Relaxed surfaces of SbPAl2 (I-42d)

Miller indices refer to the conventional cell with roughly a = 5.8 Å, c = 11.6 Å. A slab's termination, or an adsorbate's site, needn't be the most stable one. Unless it was free, the lattice is the bulk crystal's, which may come from another functional.

A (110) slab (12 Al, 6 P and 6 Sb atoms), relaxed in r2SCAN:
24
Lattice="7.1029 0 0 -2.3191 6.7136 0 0 0 24.8969" pbc="T T F"
Sb 2.474 3.258 6.961
P 0.021 0.006 7.2
Al 2.776 5.748 7.719
Al 0.189 2.24 7.863
Al -1.294 5.81 9.136
P 5.864 3.418 9.331
Sb 3.452 0.079 9.447
Al 3.543 2.732 9.373
Al 0.03 2.701 11.268
P 2.323 3.417 11.347
Sb 7.039 0.035 11.405
Al 2.246 5.802 11.649
Al 3.405 2.445 13.248
P 3.482 0.06 13.55
Sb 5.879 3.391 13.492
Al -1.13 6.057 13.629
Sb 2.292 3.436 15.449
Al 2.383 6.089 15.524
P 7.023 0.061 15.566
Al -0.134 2.453 15.761
Al -0.971 5.597 17.034
Al 3.936 2.391 17.178
P -1.138 3.363 17.697
Sb 1.314 6.615 17.936

A (102) slab (20 Al, 10 P and 10 Sb atoms), relaxed in r2SCAN:
40
Lattice="5.8291 0 0 0 16.4244 0 0 0 22.8031" pbc="T T F"
Sb 0.097 0.004 6.928
Sb 0.007 12.228 6.915
P 0.091 4.189 7.285
P 5.828 8.204 7.259
Al 4.752 2.236 7.687
Al 4.852 6.169 7.819
Al 4.531 14.367 7.759
Al 4.639 10.095 7.894
Al 1.307 8.359 9.219
Al 1.502 12.27 9.155
P 2.779 10.245 9.346
P 2.778 14.321 9.328
Al 1.314 16.235 9.325
Sb 2.773 2.032 9.36
Al 1.126 4.116 9.408
Sb 2.775 6.174 9.386
Al 4.262 14.472 11.223
Sb 5.748 12.268 11.304
P 5.736 16.384 11.305
Al 4.495 2.022 11.402
Al 4.023 10.234 11.402
P 5.736 4.084 11.498
Sb 5.748 8.2 11.499
Al 4.262 5.995 11.58
Sb 2.773 2.011 13.443
Sb 2.775 14.294 13.417
Al 1.126 16.352 13.395
Al 1.314 4.232 13.478
P 2.778 6.147 13.475
P 2.779 10.223 13.457
Al 1.502 8.198 13.648
Al 1.307 12.108 13.584
Al 4.639 10.373 14.91
Al 4.531 6.1 15.044
Al 4.852 14.298 14.984
Al 4.752 1.807 15.116
P 5.828 12.263 15.544
P 0.091 16.278 15.519
Sb 0.097 4.039 15.875
Sb 0.007 8.239 15.888

A (211) slab (20 Al, 10 P and 10 Sb atoms), relaxed in r2SCAN with the first 15 atoms held:
40
Lattice="7.1029 0 0 -0.0728 10.8813 0 0 0 26.774" pbc="T T F"
Al 5.979 3.044 11.08
P 7.03 9.32 11.59
Al 4.747 9.92 12.005
Sb 5.871 5.433 12.226
Al 3.406 6.268 12.737
Sb 4.711 1.545 12.862
Al 2.247 2.499 13.083
P 3.479 8.539 13.498
Al 1.196 9.257 13.623
P 2.319 4.652 14.134
Al 0.036 5.252 14.548
Sb 1.16 0.765 14.769
Al 5.798 1.6 15.28
Sb 7.03 7.759 15.405
Al 4.566 8.712 15.627
Sb 1.003 3.288 7.046
Sb 0.298 0.511 7.435
Al 6.134 4.641 8.178
P 6.083 6.982 8.263
Al 5.114 0.978 8.499
Al 4.017 7.555 9.041
P 4.575 3.151 9.092
Al 2.232 3.616 9.399
Sb 3.468 10.064 9.605
Al 0.992 0.072 10.083
Sb 2.258 6.126 10.303
Al 6.939 7.181 10.504
P 1.138 2.274 10.987
P 5.857 3.861 16.052
Al 3.506 4.456 16.254
P 4.675 0.014 16.651
Al 2.359 0.626 17.181
Sb 3.399 6.926 17.189
Al 0.223 4.348 17.884
Al 1.075 7.874 17.96
Al 6.127 9.911 18.193
Sb 2.48 3.06 18.259
Al 5.433 7.474 18.687
P 1.228 10.101 18.741
P 0.083 6.167 19.314

A (112) slab (16 Al, 8 P and 8 Sb atoms), relaxed in r2SCAN with the first 12 atoms held:
32
Lattice="7.1029 0 0 0 8.2436 0 0 0 27.7072" pbc="T T F"
Sb 2.319 0 11.463
Sb 5.871 2.061 11.463
P 2.319 4.122 11.463
P 5.871 6.183 11.463
Al 2.392 3.966 13.854
Al 5.943 6.339 13.854
Al 2.21 0.156 14.108
Al 5.762 1.905 14.108
P 7.03 0 14.82
P 3.479 2.061 14.82
Sb 7.03 4.122 14.82
Sb 3.479 6.183 14.82
Sb 0.985 5.965 7.914
Al 3.57 6.253 7.944
Sb 5.021 4.088 8.001
Al 0.107 0.146 8.088
Al 3.414 2.001 8.1
P 1.12 2.213 8.116
P 4.787 0.036 8.156
Al 1.237 2.229 10.487
Al 1.04 6.023 10.646
Al 4.793 8.09 10.572
Al 4.596 4.274 10.664
Al 3.544 2.218 17.158
Al 0.05 8.042 17.226
Al 7.027 4.329 17.416
Al 3.16 5.991 17.524
P 4.681 4.105 18.108
Sb 4.642 8.239 18.24
P 1 6.181 18.346
Sb 1.114 2.03 18.421
Al 5.699 2.235 19.096
